Relaxed structures: amorphous Si65Zr25Ca10 oxynitride with 44% N

A learned potential made each cell by melting and quenching, and DFT then relaxed it at 0 K.

A cell of the glass, with its volume free (Ca4N26O33Si25Zr9), relaxed in r2SCAN+rVV10:
97
Lattice="10.6501 0 0 0 10.6501 0 0 0 10.6501" pbc="T T T"
Zr 1.134 0.884 0.089
N 4.959 2.14 0.077
O 9.517 2.805 0.23
Ca 8.316 5.997 0.21
O 2.301 7.27 0.202
Ca 4.528 8.113 0.472
O 8.026 8.871 0.478
O 0.28 4.828 0.751
O 7.469 1.283 0.855
Zr 9.841 8.964 1.236
Si 8.891 1.781 1.379
N 4.958 4.701 1.374
N 10.038 0.576 1.576
N 6.462 7.135 1.645
Zr 0.869 6.355 1.817
Zr 5.637 1.143 1.89
Si 7.185 8.634 1.897
O 9.518 6.863 2.009
N 1.826 0.36 2.27
Si 6.152 5.655 2.338
N 5.962 9.704 2.252
O 0.947 8.414 2.39
O 3.537 8.823 2.463
O 2.383 4.979 2.694
N 7.683 5.003 2.711
O 8.729 2.484 2.841
Si 4.035 4.456 2.804
Si 0.416 1.016 2.925
Si 2.1 9.486 2.884
O 6.182 2.648 3.049
N 8.54 8.88 3.034
N 0.559 2.661 3.332
Si 7.534 3.475 3.334
N 3.449 2.96 3.43
Si 4.783 9.434 3.473
Si 1.884 3.598 3.676
N 4.529 0.424 3.768
N 5.06 5.465 3.762
O 0.249 6.082 3.857
Zr 8.836 6.814 3.947
N 10.486 0.182 4.345
Si 9.126 9.702 4.429
Si 3.832 1.711 4.575
N 2.163 9.405 4.63
N 4.65 8.127 4.736
O 7.051 6.729 4.904
O 7.84 3.493 4.97
O 7.807 10.498 5.01
Si 5.437 6.575 5.059
Zr 10.075 3.227 5.171
N 1.509 4.16 5.239
O 2.335 1.272 5.378
Si 0.864 5.73 5.362
N 9.559 8.339 5.396
Si 1.253 10.633 5.374
Si 3.089 8.284 5.506
N 4.649 2.508 5.856
N 1.961 6.932 5.866
N 10.036 5.351 6.174
Zr 6.34 3.951 6.351
N 5.196 5.734 6.611
Si 7.385 10.244 6.569
N 10.477 2.209 6.748
N 5.787 0.001 6.812
O 0.707 10.315 6.901
Si 5.146 1.497 7.111
O 7.28 8.638 7.115
N 3.389 8.525 7.194
Ca 2.197 2.902 7.265
Zr 9.378 8.427 7.355
Si 2.321 7.247 7.499
N 8.771 10.56 7.516
Si 10.232 0.766 7.567
O 7.94 4.338 7.558
O 6.332 2.442 7.725
Si 9.289 5.222 7.697
Zr 5.321 8.95 8.035
O 3.927 1.442 8.233
O 2.936 5.926 8.224
Si 4.599 5.806 8.25
O 8.931 6.68 8.342
O 1.002 7.731 8.378
O 10.138 4.429 8.909
O 10.512 0.948 9.137
O 4.762 4.425 9.112
O 5.196 7.087 9.061
Ca 7.9 2.372 9.24
N 5.19 10.028 9.678
Si 4.343 0.848 9.759
O 1.422 2.864 10.022
Si 1.112 7.955 10.008
Si 0.097 3.741 10.255
O 2.934 0.379 10.383
O 6.994 4.099 10.399
O 0.743 9.49 10.39
Si 5.404 3.819 10.558
O 10.428 7.298 10.63

A cell of the glass, with its volume free (Ca4N26O33Si24Zr10), relaxed in r2SCAN+rVV10:
97
Lattice="10.8264 0 0 0 10.8264 0 0 0 10.8264" pbc="T T T"
Ca 7.622 5.558 0.019
Zr 2.035 2.11 0.063
Zr 5.2 2.851 0.072
O 3.941 4.595 0.248
Si 6.13 10.412 0.317
O 0.963 7.214 0.38
O 9.245 2.256 1.117
Ca 8.657 8.746 1.107
N 10.789 9.941 1.21
O 4.878 10.183 1.288
N 5.504 6.474 1.363
O 7.386 0.147 1.475
N 3.787 1.852 1.473
O 6.628 2.758 1.48
Si 4.033 5.507 1.601
Si 7.871 1.768 1.731
O 1.793 3.322 1.905
Zr 10.619 3.608 1.892
O 2.67 6.306 1.954
Si 1.141 6.842 1.951
O 2.523 10.381 2.055
Si 3.962 0.293 2.21
O 8.05 6.484 2.286
N 10.731 5.733 2.387
Si 1.065 9.79 2.504
Si 3.138 2.901 2.73
Si 6.471 6.89 2.703
N 4.096 4.336 2.892
O 1.01 8.186 2.888
Si 9.278 5.75 3.248
N 6.427 8.503 3.242
O 8.112 1.535 3.372
N 10.804 2.334 3.549
N 8.85 4.141 3.487
O 4.918 0.443 3.555
Zr 6.938 10.455 3.742
O 0.83 10.615 3.896
N 2.77 1.95 4.076
Si 9.234 2.605 4.115
N 5.803 6.199 4.127
Si 1.148 1.379 4.354
Si 4.754 4.83 4.37
N 3.667 8.225 4.514
O 9.162 6.632 4.625
Si 5.29 7.919 4.559
O 8.617 9.866 4.871
O 5.545 3.51 4.959
Zr 4.591 1.713 5.436
N 6.489 0.56 5.524
Ca 7.398 5.009 5.64
O 3.764 5.294 5.565
N 9.087 2.267 5.756
Zr 9.419 8.252 5.795
O 0.869 1.307 5.946
N 6.012 8.586 5.966
Zr 2.862 8.67 6.22
O 4.093 10.557 6.348
O 0.551 8.198 6.532
Si 5.683 10.158 6.45
Zr 8.326 0.509 6.674
O 3.058 2.562 6.729
Si 9.592 3.232 7.019
Si 4.311 5.904 6.999
O 5.936 6.113 6.968
O 9.821 10.041 7.244
O 8.407 7.615 7.32
N 8.426 4.306 7.484
N 3.54 7.297 7.505
O 1.709 10.206 7.545
N 5.364 2.078 7.606
Zr 1.583 1.489 7.772
Si 0.374 9.323 7.75
N 6.565 10.273 7.902
Si 4.031 3.017 7.989
N 0.108 3.113 8.003
Zr 6.571 7.886 7.976
O 4.024 4.658 8.071
N 7.991 1.729 8.398
Si 6.356 1.057 8.57
Si 7.939 3.416 8.84
N 0.329 5.835 9.049
N 3.184 2.455 9.346
Si 10.678 4.266 9.323
N 0.185 8.804 9.367
Ca 2.749 6.244 9.539
O 6.101 6.656 9.566
O 6.589 3.781 9.681
N 1 0.691 9.826
O 9.102 4.032 9.917
Si 10.676 7.137 9.973
N 5.873 0.952 10.189
O 3.884 7.84 10.515
Si 0.454 10.103 10.473
O 9.18 7.135 10.567
O 0.62 3.619 10.658
N 6.606 8.877 10.66
Si 5.418 7.609 10.758

A cell of the glass, with its volume free (Ca4N26O33Si25Zr9), relaxed in r2SCAN+rVV10:
97
Lattice="10.5104 0 0 0 10.5104 0 0 0 10.5104" pbc="T T T"
Si 9.322 7.471 0.079
O 6.225 1.448 0.244
Zr 3.18 9.829 0.235
Si 7.62 2.271 0.25
N 8.214 6.216 0.33
Zr 10.204 10.448 0.377
N 5.555 6.264 0.554
O 5.303 9.639 0.671
Ca 4.34 2.809 0.944
Si 3.966 6.377 1.231
Ca 0.216 3.465 1.358
Si 6.947 6.36 1.475
O 8.476 2.564 1.59
N 9.704 8.072 1.699
O 8.227 10.291 1.678
O 3.536 5.085 2.056
N 4.034 7.959 2.066
N 2.454 10.218 2.146
O 0.076 0.821 2.243
O 2.251 2.469 2.161
N 6.925 7.981 2.24
Si 5.473 8.945 2.157
O 6.95 5.14 2.528
Si 8.372 8.877 2.486
N 10.356 5.363 2.55
Si 1.656 1.085 2.774
Si 0.091 6.968 2.75
O 1.582 7.578 2.808
Si 2.73 8.712 2.881
N 5.589 2.647 3.012
O 5.456 10.244 3.16
Zr 8.835 1.633 3.438
Si 6.488 3.981 3.594
O 10.311 2.908 3.669
Si 5.575 1.227 3.937
Ca 3.163 3.857 3.891
O 8.758 9.241 4.053
O 7.938 3.432 4.205
Zr 9.801 4.727 4.406
O 10.047 7.112 4.35
N 3.172 9.106 4.435
N 1.78 1.113 4.468
O 7.04 1.033 4.678
O 5.588 4.759 4.711
Si 3.136 0.233 5
N 4.388 1.346 5.185
Si 9.688 8.464 5.193
O 1.176 4.724 5.317
O 9.348 1.093 5.431
O 0.596 9.249 5.363
O 8.201 5.584 5.565
Si 2.157 8.586 5.684
Zr 0.749 0.968 6.31
O 3.486 4.445 6.287
N 2.229 7.109 6.318
Si 2.107 5.444 6.45
O 6.768 7.309 6.512
Zr 7.655 1.516 6.588
N 2.563 10.084 6.587
Zr 6.038 5.197 6.659
O 5.002 9.162 6.652
N 9.187 8.133 6.794
O 6.226 3.051 6.924
Si 8.477 6.462 6.927
Zr 4.074 2.559 7.08
O 10.012 5.821 7.261
Si 6.323 8.602 7.403
N 2.073 2.049 7.528
O 9.254 2.506 7.529
Si 3.964 10.004 7.577
N 7.404 10.024 7.656
N 10.219 0.057 8.003
O 4.725 0.849 8.029
Si 9.016 9.37 8.007
N 1.754 5.314 8.188
N 7.612 5.625 8.156
N 4.732 5.7 8.254
Ca 1.701 7.893 8.58
Si 0.151 5.462 8.675
Si 9.816 1.61 8.769
O 3.48 9.146 8.84
N 6.026 8.231 9.034
Si 3.264 5.169 9.053
Si 2.156 2.226 9.25
N 3.311 3.521 9.428
Si 5.12 6.845 9.492
O 9.733 4.44 9.553
Si 8.117 4.995 9.604
O 0.057 6.796 9.715
N 8.874 8.895 9.722
N 8.534 1.159 9.807
N 0.558 1.945 9.89
Zr 6.918 10.08 9.947
O 7.257 3.713 10.086
N 3.307 6.605 10.133
O 3.054 1.149 10.186
O 1.222 9.347 10.322

A cell of the glass, with its volume free (Ca3N26O34Si25Zr10), relaxed in r2SCAN+rVV10:
98
Lattice="10.7408 0 0 0 10.7408 0 0 0 10.7408" pbc="T T T"
N 5.551 5.694 0.327
N 9.129 7.152 0.307
N 3.236 7.381 0.415
Si 10.702 0.088 0.505
N 1.642 0.51 0.463
Si 4.967 7.219 0.666
O 3.816 2.921 0.823
N 4.325 10.458 0.887
O 0.934 3.324 0.977
O 7.55 3.416 1.215
O 0.897 6.471 1.163
Zr 5.435 3.716 1.33
N 7.215 9.935 1.448
Zr 8.27 1.253 1.576
Si 10.072 6.624 1.625
Si 2.256 7.085 1.735
O 5.985 1.616 2.005
N 9.826 5.018 2.079
N 10.419 0.083 2.22
Si 0.119 3.644 2.309
N 5.373 7.759 2.273
Si 4.73 0.577 2.38
Si 8.481 4.075 2.389
O 3.327 6.068 2.569
Zr 1.832 10.444 2.591
N 9.404 2.664 2.722
Si 6.411 9.111 2.696
O 3.296 1.083 2.911
O 9.816 7.625 2.859
N 1.836 8.314 2.853
O 5.175 4.032 3.323
O 7.6 4.906 3.471
Si 4.394 6.949 3.486
O 1.069 3.447 3.63
N 5.343 10.212 3.616
N 7.357 8.864 4.097
Ca 10.587 1.522 4.317
Si 6.192 4.822 4.262
Si 1.7 7.55 4.441
Zr 9.362 8.762 4.357
O 5.512 6.28 4.546
O 1.58 10.703 4.61
N 3.404 7.506 4.744
N 0.993 6.044 4.855
Si 6.215 9.716 5.027
O 9.274 10.67 5.24
Zr 1.649 4.246 5.456
O 8.335 2.311 5.572
N 0.752 8.468 5.628
O 6.579 4.274 5.739
O 8.845 7.547 5.881
O 6.752 0.219 6.025
Si 1.692 9.848 6.016
Si 8.293 0.78 6.171
O 0.318 2.663 6.251
Si 7.968 3.726 6.322
O 5.722 8.698 6.264
O 9.206 4.744 6.474
Zr 4.236 7.287 6.542
N 3.45 5.04 6.57
Zr 10.527 6.734 6.588
O 3.147 9.359 6.59
N 2.862 2.349 6.658
O 1.149 0.19 7.117
Si 1.373 1.802 7.256
Ca 4.238 0.47 7.37
Si 3.811 3.508 7.456
O 5.259 2.652 7.578
N 0.915 5.141 7.561
O 8.888 0.792 7.683
Ca 7.407 7.711 7.698
O 7.796 3.218 7.895
Si 2.521 5.39 8.067
O 5.496 6.128 8.058
Zr 10.258 3.665 8.184
O 2.934 7.05 8.38
N 9.761 7.3 8.598
Si 6.469 2.59 8.696
N 0.845 2.325 8.768
N 3.213 4.147 8.977
Si 8.397 0.382 9.206
O 7.612 5.873 9.185
N 8.124 9.442 9.346
N 6.78 1.068 9.365
O 3.519 1.196 9.418
O 2.892 9.505 9.393
Si 6.045 5.454 9.46
O 6.067 3.78 9.702
Si 9.145 6.103 9.701
Si 3.498 8.042 9.655
O 9.82 4.661 9.822
N 5.227 8.201 9.921
Si 9.447 8.462 9.886
Zr 2.241 2.737 10.359
Si 3.09 0.021 10.47
N 9.335 0.962 10.544
O 10.662 9.369 10.456
Zr 6.152 9.994 10.504

A cell of the glass, with its volume free (Ca4N28O34Si26Zr10), relaxed in r2SCAN+rVV10:
102
Lattice="10.8996 0 0 0 10.8996 0 0 0 10.8996" pbc="T T T"
N 4.303 6.467 0.189
Zr 5.933 8.058 0.191
N 1.626 5.501 0.287
O 1.141 8.244 0.405
O 5.585 1.698 0.502
N 7.917 3.349 0.678
Si 4.732 0.308 0.808
N 3.031 0.512 0.806
O 10.16 10.349 0.823
Si 3.11 5.774 1.175
Si 6.745 2.397 1.432
Zr 1.523 10.008 1.351
O 8.95 6.835 1.518
O 3.487 4.245 1.742
Zr 2.077 2.453 1.884
Zr 7.681 5.205 1.92
Zr 9.728 1.289 2.103
O 0.155 3.293 2.094
N 6.731 9.247 2.077
O 6.215 6.638 2.169
O 0.844 0.828 2.303
O 4.954 0.214 2.435
N 7.482 1.198 2.426
O 6.16 3.626 2.38
O 2.619 6.631 2.509
Ca 9.023 8.796 2.536
Si 6.479 10.725 2.878
Si 6.179 7.989 3.103
O 2.231 9.507 3.069
O 9.107 4.787 3.274
Si 10.377 3.845 3.489
N 4.53 8.125 3.539
O 9.403 10.819 3.499
Zr 4.548 3.841 3.589
N 2.705 2.804 3.792
O 9.78 2.37 3.973
Si 3.31 6.856 3.978
O 7.452 7.964 4.136
Si 3.422 9.343 4.196
N 0.588 4.49 4.624
N 3.434 5.28 4.64
N 6.506 10.714 4.644
O 6.289 4.972 4.747
Zr 8.167 1.23 4.8
Si 2.263 4.004 4.985
N 3.742 10.77 4.977
N 5.375 2.422 5.091
N 2.686 8.008 5.224
Si 5.143 0.693 5.439
Ca 1.811 1.108 5.358
O 10.382 7.012 5.77
Si 6.339 3.63 5.878
Si 0.059 5.446 5.908
Zr 7.001 8.831 6.022
N 7.87 2.928 6.088
Si 6.16 6.042 6.146
N 5.348 7.569 6.057
O 8.887 0.109 6.259
O 2.409 3.123 6.339
N 7.601 6.812 6.522
Si 3.799 7.892 6.567
O 1.435 5.668 6.717
O 0.521 10.795 6.788
N 9.684 4.99 6.931
Si 9.152 6.665 6.918
O 5.291 0.625 7.072
N 5.715 4.688 7.115
Ca 0.864 8.638 7.096
Si 8.925 3.46 7.282
Si 10.022 0.459 7.383
O 3.494 9.15 7.541
O 3.59 6.612 7.58
N 10.086 2.154 7.732
Ca 4.156 2.779 7.857
O 9.453 8 7.885
N 7.072 9.563 7.928
Si 2.245 5.876 8.075
Zr 5.063 10 8.572
Si 8.435 9.085 8.811
N 9.614 10.425 8.845
N 8.469 3.571 8.948
N 2.896 4.628 8.946
O 1.41 7.034 8.912
O 3.522 0.836 8.99
O 5.51 7.745 9.139
Si 9.968 2.84 9.339
Zr 4.934 5.757 9.271
O 0.184 3.99 9.527
O 5.811 3.943 9.741
O 1.128 0.061 10.044
Si 1.719 4.146 10.092
Si 7.389 4.134 10.123
Si 10.381 0.073 10.223
Si 2.48 1.083 10.17
O 10.194 6.598 10.182
N 8.099 8.432 10.333
O 10.015 1.673 10.531
Si 0.855 6.872 10.5
N 2.086 2.629 10.649
N 7.471 5.793 10.598
N 5.135 9.952 10.657
Si 8.732 6.941 10.781

A cell of the glass, with its volume free (Ca4N26O35Si25Zr10), relaxed in r2SCAN+rVV10:
100
Lattice="10.8837 0 0 0 10.8837 0 0 0 10.8837" pbc="T T T"
Si 9.591 9.703 0.002
N 1.221 5.978 0.116
O 3.896 9.913 0.074
Si 1.821 7.542 0.572
N 10.815 10.608 0.788
O 8.695 8.593 0.858
Si 3.205 0.263 0.976
N 3.387 7.135 1.224
Zr 2.894 5.125 1.279
Si 6.327 5.936 1.286
O 6.491 10.159 1.343
O 8.371 1.867 1.501
Ca 10.032 6.483 1.479
N 5.991 7.612 1.561
Si 7.238 8.733 1.63
N 4.53 1.141 1.691
O 5.021 4.959 1.724
N 0.783 8.206 1.662
N 7.83 5.549 1.897
Si 0.673 9.806 2.09
N 2.189 10.677 2.314
Si 5.588 10.881 2.463
O 2.865 3.627 2.799
Si 7.763 1.97 3.024
Zr 4.764 2.669 3.064
N 6.745 3.328 3.249
O 7.786 8.934 3.165
O 4.517 9.869 3.29
O 10.427 9.889 3.326
Si 7.345 4.932 3.359
Ca 4.552 7.484 3.478
N 6.591 0.798 3.551
O 0.733 4.931 3.617
O 9.705 7.323 3.814
Si 9.278 8.869 3.825
Si 3.103 10.756 3.758
O 0.787 2.313 3.919
Si 1.684 3.658 3.957
O 6.099 5.798 4.127
N 3.633 1.365 4.421
N 8.843 1.94 4.428
N 8.497 4.965 4.637
O 2.261 9.967 4.92
O 1.238 7.268 4.999
Si 10.566 1.949 5.085
Zr 10.49 5.901 5.081
O 2.508 3.918 5.334
O 8.782 9.474 5.302
Si 8.662 3.441 5.388
Zr 7.245 0.22 5.587
N 0.128 0.669 6.037
N 5.203 10.716 6.018
Si 4.054 1.084 6.08
N 10.214 3.379 6.059
Zr 6.804 5.727 6.052
N 5.097 7.626 6.2
Si 1.431 10.563 6.23
O 7.29 3.543 6.302
O 8.251 7.097 6.361
O 4.523 5.162 6.515
Si 3.489 3.849 6.63
Si 1.241 7.487 6.593
Si 8.353 8.645 6.701
N 4.529 2.526 6.836
Si 5.275 9.207 6.84
O 2.746 0.444 7.039
O 10.796 6.586 6.994
N 6.948 9.414 7.123
Si 4.125 6.674 7.209
N 1.121 9.123 7.24
O 7.771 1.137 7.29
N 2.496 6.77 7.374
O 9.348 9.36 7.724
O 2.52 3.967 7.947
Ca 10.105 1.872 8.034
O 6.812 5.246 8.065
Zr 6.636 2.751 8.18
O 4.359 9.328 8.221
Si 10.781 9.471 8.447
N 4.422 6.399 8.923
N 0.604 0.018 8.979
O 5.646 1.106 9.044
Zr 6.971 10.52 9.04
Zr 2.655 10.07 9.11
Zr 2.227 5.649 9.163
Ca 3.659 2.456 9.341
Si 5.715 5.336 9.25
O 5.425 3.77 9.483
O 8.021 2.585 9.638
O 10.331 8.66 9.811
O 2.286 8.21 9.943
O 6.444 8.852 9.933
N 8.607 0.069 10.239
N 10.49 2.203 10.436
O 3.164 4.324 10.447
Si 0.591 0.861 10.527
O 6.335 6.054 10.541
N 2.326 0.929 10.575
Zr 4.767 8.002 10.578
Si 8.896 1.744 10.79
